Relaxed structures from a DFT study of Al(C2H5)2Br adsorbed on Al-terminated γ-TiAl(110)

They can include metastable forms and reference structures, such as a clean host or a free molecule. Learned potentials proposed many of the starting structures, and made any amorphous part.

A slab (Al49BrC4H10Ti36), relaxed in rev-vdW-DF2 with the first 48 atoms held:
100
Lattice="12.1905 0 0 -4.0635 11.2331 0 0 0 27.5" pbc="T T F"
Al 0 1.404 6
Al 4.064 1.404 6
Al 8.127 1.404 6
Al 0 4.212 6
Al 4.064 4.212 6
Al 8.127 4.212 6
Al 0 7.021 6
Al 4.064 7.021 6
Al 8.127 7.021 6
Al 0 9.829 6
Al 4.064 9.829 6
Al 8.127 9.829 6
Ti 2.032 0 7.404
Ti 6.095 0 7.404
Ti 10.159 0 7.404
Ti 2.032 2.808 7.404
Ti 6.095 2.808 7.404
Ti 10.159 2.808 7.404
Ti -2.032 5.617 7.404
Ti 2.032 5.617 7.404
Ti 6.095 5.617 7.404
Ti -2.032 8.425 7.404
Ti 2.032 8.425 7.404
Ti 6.095 8.425 7.404
Al 0 1.404 8.808
Al 4.064 1.404 8.808
Al 8.127 1.404 8.808
Al 0 4.212 8.808
Al 4.064 4.212 8.808
Al 8.127 4.212 8.808
Al 0 7.021 8.808
Al 4.064 7.021 8.808
Al 8.127 7.021 8.808
Al 0 9.829 8.808
Al 4.064 9.829 8.808
Al 8.127 9.829 8.808
Ti 2.032 0 10.212
Ti 6.095 0 10.212
Ti 10.159 0 10.212
Ti 2.032 2.808 10.212
Ti 6.095 2.808 10.212
Ti 10.159 2.808 10.212
Ti -2.032 5.617 10.212
Ti 2.032 5.617 10.212
Ti 6.095 5.617 10.212
Ti -2.032 8.425 10.212
Ti 2.032 8.425 10.212
Ti 6.095 8.425 10.212
Al 8.13 1.422 11.624
Al 0.005 4.215 11.624
Al 4.058 4.198 11.633
Al 8.13 4.215 11.635
Al 0.004 7.026 11.631
Al 4.062 7.009 11.623
Al 8.128 7.024 11.637
Al -0.004 9.839 11.638
Al 4.062 9.827 11.615
Al 8.128 9.83 11.63
Al 0.005 1.394 11.664
Al 4.051 1.395 11.658
Ti 6.15 0.018 13.031
Ti 10.116 0.002 13.012
Ti 10.178 2.816 13.04
Ti -2.029 5.636 13.045
Ti 2.043 5.6 13.029
Ti 6.089 5.609 13.038
Ti 2.062 8.422 13.027
Ti 6.057 8.415 13.029
Ti 2.008 2.781 13.088
Ti 6.088 2.803 13.068
Ti -2.023 8.438 13.05
Ti -2.052 11.223 13.136
Al 0.012 4.247 14.338
Al 0.028 7.033 14.346
Al 0.096 9.809 14.329
Al 8.041 9.799 14.317
Al 8.156 1.42 14.382
Al 4.059 4.215 14.352
Al 8.138 4.216 14.364
Al 4.06 7.01 14.355
Al 8.109 7.028 14.355
Al 4.067 9.832 14.363
Al 4.14 1.403 14.522
Al -0.118 1.396 14.73
Al -1.993 11.001 15.788
C -0.392 1.597 16.743
H 9.756 0.836 16.89
H -0.694 2.655 16.865
Br 3.804 1.355 17.014
H -1.187 8.197 17.082
H 0.563 1.517 17.295
H -3.389 9.41 17.265
H 6.922 10.853 17.252
C 10.74 0.688 17.369
C -2.444 9.959 17.427
C -1.344 8.973 17.849
H -0.379 9.481 18.009
H -2.644 10.68 18.238
H 10.612 0.881 18.447
H -1.601 8.454 18.786

A slab (Al49BrC4H10Ti36), relaxed in rev-vdW-DF2 with the first 48 atoms held:
100
Lattice="12.1905 0 0 -4.0635 11.2331 0 0 0 27.5" pbc="T T F"
Al 0 1.404 6
Al 4.064 1.404 6
Al 8.127 1.404 6
Al 0 4.212 6
Al 4.064 4.212 6
Al 8.127 4.212 6
Al 0 7.021 6
Al 4.064 7.021 6
Al 8.127 7.021 6
Al 0 9.829 6
Al 4.064 9.829 6
Al 8.127 9.829 6
Ti 2.032 0 7.404
Ti 6.095 0 7.404
Ti 10.159 0 7.404
Ti 2.032 2.808 7.404
Ti 6.095 2.808 7.404
Ti 10.159 2.808 7.404
Ti -2.032 5.617 7.404
Ti 2.032 5.617 7.404
Ti 6.095 5.617 7.404
Ti -2.032 8.425 7.404
Ti 2.032 8.425 7.404
Ti 6.095 8.425 7.404
Al 0 1.404 8.808
Al 4.064 1.404 8.808
Al 8.127 1.404 8.808
Al 0 4.212 8.808
Al 4.064 4.212 8.808
Al 8.127 4.212 8.808
Al 0 7.021 8.808
Al 4.064 7.021 8.808
Al 8.127 7.021 8.808
Al 0 9.829 8.808
Al 4.064 9.829 8.808
Al 8.127 9.829 8.808
Ti 2.032 0 10.212
Ti 6.095 0 10.212
Ti 10.159 0 10.212
Ti 2.032 2.808 10.212
Ti 6.095 2.808 10.212
Ti 10.159 2.808 10.212
Ti -2.032 5.617 10.212
Ti 2.032 5.617 10.212
Ti 6.095 5.617 10.212
Ti -2.032 8.425 10.212
Ti 2.032 8.425 10.212
Ti 6.095 8.425 10.212
Al -0.001 1.406 11.616
Al 4.066 1.402 11.629
Al 8.122 1.395 11.638
Al 0.001 4.221 11.624
Al 4.065 4.208 11.634
Al 8.126 4.21 11.634
Al 0.007 7.024 11.623
Al 4.06 7.027 11.633
Al 8.124 7.019 11.635
Al 8.127 9.812 11.625
Al 0.008 9.84 11.665
Al 4.053 9.837 11.656
Ti 2 2.816 13.027
Ti 10.184 2.812 13.03
Ti -2.032 5.621 13.035
Ti 2.04 5.631 13.031
Ti 6.092 5.602 13.046
Ti -2.016 8.424 13.043
Ti -2.074 11.23 13.014
Ti 6.147 11.217 13.033
Ti 6.081 0.009 13.141
Ti 6.101 2.795 13.051
Ti 2.023 8.449 13.085
Ti 6.079 8.425 13.066
Al 3.982 1.43 14.314
Al 8.215 1.421 14.329
Al 0.01 6.997 14.333
Al 0.005 1.403 14.363
Al 0 4.22 14.35
Al 4.047 4.198 14.352
Al 8.147 4.208 14.356
Al 4.061 7.005 14.356
Al 8.132 7.02 14.362
Al 8.148 9.814 14.382
Al 4.138 9.826 14.517
Al -0.111 9.84 14.721
Al 6.131 0.206 15.81
C -0.328 9.66 16.745
H -0.543 8.585 16.897
H -2.418 10.271 16.907
Br 3.779 9.876 17.015
H 2.785 0.348 17.227
H 4.627 1.76 17.159
H 6.3 2.273 17.2
C 5.652 1.386 17.349
H 0.621 9.82 17.292
C -1.443 10.5 17.369
H -1.544 10.322 18.453
C 5.765 0.883 18.79
H 5.106 0.022 18.977
H 6.791 0.564 19.026
H 5.489 1.667 19.513

A slab (Al49BrC4H10Ti36), relaxed in rev-vdW-DF2 with the first 48 atoms held:
100
Lattice="12.1905 0 0 -4.0635 11.2331 0 0 0 27.5" pbc="T T F"
Al 0 1.404 6
Al 4.064 1.404 6
Al 8.127 1.404 6
Al 0 4.212 6
Al 4.064 4.212 6
Al 8.127 4.212 6
Al 0 7.021 6
Al 4.064 7.021 6
Al 8.127 7.021 6
Al 0 9.829 6
Al 4.064 9.829 6
Al 8.127 9.829 6
Ti 2.032 0 7.404
Ti 6.095 0 7.404
Ti 10.159 0 7.404
Ti 2.032 2.808 7.404
Ti 6.095 2.808 7.404
Ti 10.159 2.808 7.404
Ti -2.032 5.617 7.404
Ti 2.032 5.617 7.404
Ti 6.095 5.617 7.404
Ti -2.032 8.425 7.404
Ti 2.032 8.425 7.404
Ti 6.095 8.425 7.404
Al 0 1.404 8.808
Al 4.064 1.404 8.808
Al 8.127 1.404 8.808
Al 0 4.212 8.808
Al 4.064 4.212 8.808
Al 8.127 4.212 8.808
Al 0 7.021 8.808
Al 4.064 7.021 8.808
Al 8.127 7.021 8.808
Al 0 9.829 8.808
Al 4.064 9.829 8.808
Al 8.127 9.829 8.808
Ti 2.032 0 10.212
Ti 6.095 0 10.212
Ti 10.159 0 10.212
Ti 2.032 2.808 10.212
Ti 6.095 2.808 10.212
Ti 10.159 2.808 10.212
Ti -2.032 5.617 10.212
Ti 2.032 5.617 10.212
Ti 6.095 5.617 10.212
Ti -2.032 8.425 10.212
Ti 2.032 8.425 10.212
Ti 6.095 8.425 10.212
Al -0.002 1.409 11.639
Al 4.068 1.407 11.627
Al 8.123 1.406 11.628
Al -0.002 4.199 11.638
Al 4.075 4.22 11.647
Al 0 7.017 11.627
Al 4.067 7.014 11.635
Al 8.123 7.015 11.631
Al 0.001 9.831 11.629
Al 4.061 9.826 11.633
Al 8.128 9.83 11.633
Al 8.117 4.22 11.659
Ti 2.033 0.003 13.037
Ti 6.088 0.006 13.032
Ti -2.008 5.602 13.049
Ti 2.012 5.604 13.042
Ti -2.013 8.421 13.036
Ti 2.017 8.422 13.038
Ti 6.091 8.422 13.031
Ti 6.1 11.228 13.041
Ti 2.063 2.811 13.063
Ti 6.098 2.825 13.069
Ti 10.121 2.814 13.077
Ti 6.093 5.614 13.137
Al 4.067 1.387 14.349
Al 8.116 1.372 14.341
Al 4.031 7.032 14.341
Al 8.173 7.045 14.316
Al 0.001 1.408 14.362
Al 0.005 4.196 14.383
Al 0.003 7.014 14.368
Al 0.001 9.829 14.354
Al 4.053 9.817 14.351
Al 8.136 9.825 14.353
Al 4.002 4.212 14.518
Al 8.204 4.205 14.637
Al 6.247 5.487 15.904
H 8.297 3.11 16.804
C 8.081 4.195 16.761
H 10.181 4.785 16.852
Br 4.352 4.067 17.019
H 5.427 7.551 17.066
H 7.173 7.576 17.071
H 9.07 6.08 17.305
C 6.309 6.92 17.296
H 7.201 4.248 17.438
C 9.236 4.993 17.379
H 9.383 4.75 18.444
C 6.305 6.538 18.778
H 5.42 5.938 19.036
H 7.192 5.948 19.055
H 6.296 7.428 19.428

A slab (Al49BrC4H10Ti36), relaxed in rev-vdW-DF2 with the first 48 atoms held:
100
Lattice="12.1905 0 0 -4.0635 11.2331 0 0 0 27.5" pbc="T T F"
Al 0 1.404 6
Al 4.064 1.404 6
Al 8.127 1.404 6
Al 0 4.212 6
Al 4.064 4.212 6
Al 8.127 4.212 6
Al 0 7.021 6
Al 4.064 7.021 6
Al 8.127 7.021 6
Al 0 9.829 6
Al 4.064 9.829 6
Al 8.127 9.829 6
Ti 2.032 0 7.404
Ti 6.095 0 7.404
Ti 10.159 0 7.404
Ti 2.032 2.808 7.404
Ti 6.095 2.808 7.404
Ti 10.159 2.808 7.404
Ti -2.032 5.617 7.404
Ti 2.032 5.617 7.404
Ti 6.095 5.617 7.404
Ti -2.032 8.425 7.404
Ti 2.032 8.425 7.404
Ti 6.095 8.425 7.404
Al 0 1.404 8.808
Al 4.064 1.404 8.808
Al 8.127 1.404 8.808
Al 0 4.212 8.808
Al 4.064 4.212 8.808
Al 8.127 4.212 8.808
Al 0 7.021 8.808
Al 4.064 7.021 8.808
Al 8.127 7.021 8.808
Al 0 9.829 8.808
Al 4.064 9.829 8.808
Al 8.127 9.829 8.808
Ti 2.032 0 10.212
Ti 6.095 0 10.212
Ti 10.159 0 10.212
Ti 2.032 2.808 10.212
Ti 6.095 2.808 10.212
Ti 10.159 2.808 10.212
Ti -2.032 5.617 10.212
Ti 2.032 5.617 10.212
Ti 6.095 5.617 10.212
Ti -2.032 8.425 10.212
Ti 2.032 8.425 10.212
Ti 6.095 8.425 10.212
Al -0.001 1.407 11.614
Al 4.065 1.402 11.63
Al 8.122 1.395 11.638
Al 0.001 4.223 11.623
Al 4.065 4.208 11.635
Al 8.127 4.211 11.632
Al 0.008 7.025 11.623
Al 4.06 7.027 11.634
Al 8.123 7.019 11.635
Al 8.126 9.812 11.624
Al 0.008 9.841 11.666
Al 4.054 9.837 11.656
Ti 1.998 2.817 13.027
Ti 10.184 2.814 13.028
Ti -2.031 5.622 13.034
Ti 2.04 5.631 13.032
Ti 6.092 5.602 13.046
Ti -2.018 8.424 13.041
Ti -2.078 11.231 13.011
Ti 6.148 11.217 13.032
Ti 6.082 0.011 13.136
Ti 6.103 2.795 13.05
Ti 6.079 8.425 13.066
Ti 2.024 8.45 13.087
Al 3.978 1.432 14.316
Al 8.222 1.424 14.329
Al 0.012 6.997 14.333
Al 0.004 1.404 14.363
Al 0 4.221 14.35
Al 4.048 4.198 14.354
Al 8.149 4.21 14.352
Al 4.062 7.006 14.358
Al 8.132 7.021 14.363
Al 8.147 9.814 14.382
Al 4.142 9.828 14.526
Al -0.115 9.841 14.725
Al 6.133 0.233 15.787
C -0.378 9.63 16.74
H -0.668 8.569 16.861
H -2.429 10.37 16.891
Br 3.807 9.887 17.014
H 6.919 3.042 17.073
H 2.852 0.365 17.253
H 4.725 1.815 17.265
H 0.576 9.719 17.291
C 5.675 1.272 17.426
C -1.446 10.527 17.369
C 6.768 2.266 17.842
H 7.737 1.766 18.001
H 5.483 0.55 18.238
H -1.57 10.332 18.447
H 6.511 2.787 18.78

A slab (Al49BrC4H10Ti36), relaxed in rev-vdW-DF2 with the first 48 atoms held:
100
Lattice="12.1905 0 0 -4.0635 11.2331 0 0 0 27.5" pbc="T T F"
Al 0 1.404 6
Al 4.064 1.404 6
Al 8.127 1.404 6
Al 0 4.212 6
Al 4.064 4.212 6
Al 8.127 4.212 6
Al 0 7.021 6
Al 4.064 7.021 6
Al 8.127 7.021 6
Al 0 9.829 6
Al 4.064 9.829 6
Al 8.127 9.829 6
Ti 2.032 0 7.404
Ti 6.095 0 7.404
Ti 10.159 0 7.404
Ti 2.032 2.808 7.404
Ti 6.095 2.808 7.404
Ti 10.159 2.808 7.404
Ti -2.032 5.617 7.404
Ti 2.032 5.617 7.404
Ti 6.095 5.617 7.404
Ti -2.032 8.425 7.404
Ti 2.032 8.425 7.404
Ti 6.095 8.425 7.404
Al 0 1.404 8.808
Al 4.064 1.404 8.808
Al 8.127 1.404 8.808
Al 0 4.212 8.808
Al 4.064 4.212 8.808
Al 8.127 4.212 8.808
Al 0 7.021 8.808
Al 4.064 7.021 8.808
Al 8.127 7.021 8.808
Al 0 9.829 8.808
Al 4.064 9.829 8.808
Al 8.127 9.829 8.808
Ti 2.032 0 10.212
Ti 6.095 0 10.212
Ti 10.159 0 10.212
Ti 2.032 2.808 10.212
Ti 6.095 2.808 10.212
Ti 10.159 2.808 10.212
Ti -2.032 5.617 10.212
Ti 2.032 5.617 10.212
Ti 6.095 5.617 10.212
Ti -2.032 8.425 10.212
Ti 2.032 8.425 10.212
Ti 6.095 8.425 10.212
Al -0.005 1.392 11.637
Al 4.064 1.4 11.635
Al 8.132 1.41 11.619
Al 0.001 4.212 11.633
Al 4.062 4.205 11.619
Al 8.129 4.224 11.636
Al 0.007 7.019 11.633
Al 4.068 7.027 11.636
Al 8.117 7.033 11.646
Al 0.008 9.834 11.636
Al 4.068 9.826 11.646
Al 8.117 9.818 11.647
Ti 2.021 2.798 13.037
Ti 6.093 2.82 13.029
Ti 10.17 2.809 13.036
Ti 2.049 5.611 13.041
Ti 6.085 5.627 13.041
Ti 2.034 8.427 13.041
Ti 6.121 0.008 13.051
Ti -2.026 5.63 13.054
Ti -1.985 8.426 13.063
Ti -2.034 11.219 13.061
Ti 6.083 11.219 13.06
Ti 6.021 8.431 13.151
Al 8.124 1.448 14.319
Al 4.054 4.18 14.331
Al -0.008 1.395 14.37
Al 4.075 1.399 14.355
Al 0.009 4.214 14.359
Al 8.127 4.229 14.358
Al 0.036 7.018 14.379
Al 8.131 7.028 14.354
Al 0.038 9.837 14.381
Al 8.146 9.822 14.357
Al 3.983 6.98 14.495
Al 3.949 9.892 14.595
Al 5.822 8.645 15.914
C 4.127 10.043 16.74
H 3.018 10.059 16.73
H 8.239 1.005 16.82
H 8.695 7.485 16.899
Br 4.396 6.624 16.969
H 9.816 0.255 17.103
C 8.737 0.134 17.286
H 7.681 9.773 17.328
C 7.071 8.859 17.461
H 4.306 9.242 17.477
C 7.987 7.66 17.732
H 7.413 6.731 17.875
H 6.439 9.053 18.347
H 8.568 0.227 18.372
H 8.609 7.81 18.63
